Relaxed surfaces of Sc3Ag2Zn2 (I4/mmm)

Miller indices refer to the conventional cell with roughly a = 3.4 Å, c = 22.5 Å. A slab's termination, or an adsorbate's site, needn't be the most stable one. Unless it was free, the lattice is the bulk crystal's, which may come from another functional.

A (110) slab (6 Ag, 9 Sc and 6 Zn atoms), relaxed in RPBE:
21
Lattice="4.9415 0 0 -2.4707 11.258 0 0 0 19.8415" pbc="T T F"
Ag 2.471 4.844 7.414
Ag 0 6.414 7.414
Zn 2.471 1.681 7.522
Sc 0 3.295 7.468
Sc 2.471 7.963 7.468
Zn 0 9.577 7.522
Sc 0 0 7.574
Sc 2.471 0 9.921
Zn 0 1.688 9.921
Sc 2.471 3.294 9.921
Ag 0 4.832 9.921
Ag 2.471 6.426 9.921
Sc 0 7.964 9.921
Zn 2.471 9.57 9.921
Sc 0 0 12.267
Zn 2.471 1.681 12.32
Zn 0 9.577 12.32
Sc 0 3.295 12.374
Ag 2.471 4.844 12.427
Ag 0 6.414 12.427
Sc 2.471 7.963 12.374

A (110) slab with OH added as an adsorbate (12 Ag, 1 H, 1 O, 18 Sc and 12 Zn atoms), relaxed in RPBE with the first 28 atoms held:
44
Lattice="9.883 0 0 -2.4707 11.258 0 0 0 19.8415" pbc="T T F"
Sc 0 3.295 6.218
Sc 4.941 3.295 6.218
Ag 2.471 4.844 6.164
Ag 7.412 4.844 6.164
Ag 0 6.414 6.164
Ag 4.941 6.414 6.164
Sc 2.471 7.963 6.218
Sc 7.412 7.963 6.218
Sc 0 0 6.324
Sc 4.941 0 6.324
Zn 2.471 1.681 6.272
Zn 7.412 1.681 6.272
Zn 0 9.577 6.272
Zn 4.941 9.577 6.272
Sc 2.471 0 8.671
Sc 7.412 0 8.671
Zn 0 1.688 8.671
Zn 4.941 1.688 8.671
Sc 2.471 3.294 8.671
Sc 7.412 3.294 8.671
Ag 0 4.832 8.671
Ag 4.941 4.832 8.671
Ag 2.471 6.426 8.671
Ag 7.412 6.426 8.671
Sc 0 7.964 8.671
Sc 4.941 7.964 8.671
Zn 2.471 9.57 8.671
Zn 7.412 9.57 8.671
Sc 4.943 0.029 11.007
Zn 0.146 9.583 10.96
Zn 4.785 9.584 10.954
Zn 2.459 1.682 11.057
Zn 7.424 1.675 11.062
Sc -0.006 3.301 11.126
Sc 4.944 3.308 11.123
Sc 2.472 7.926 11.127
Sc 7.403 11.222 11.092
Ag 2.468 4.839 11.17
Ag 7.412 4.858 11.182
Ag -0.014 6.416 11.164
Ag 4.95 6.413 11.17
Sc 7.402 8.002 11.2
O 7.362 9.64 12.499
H 6.866 9.677 13.333
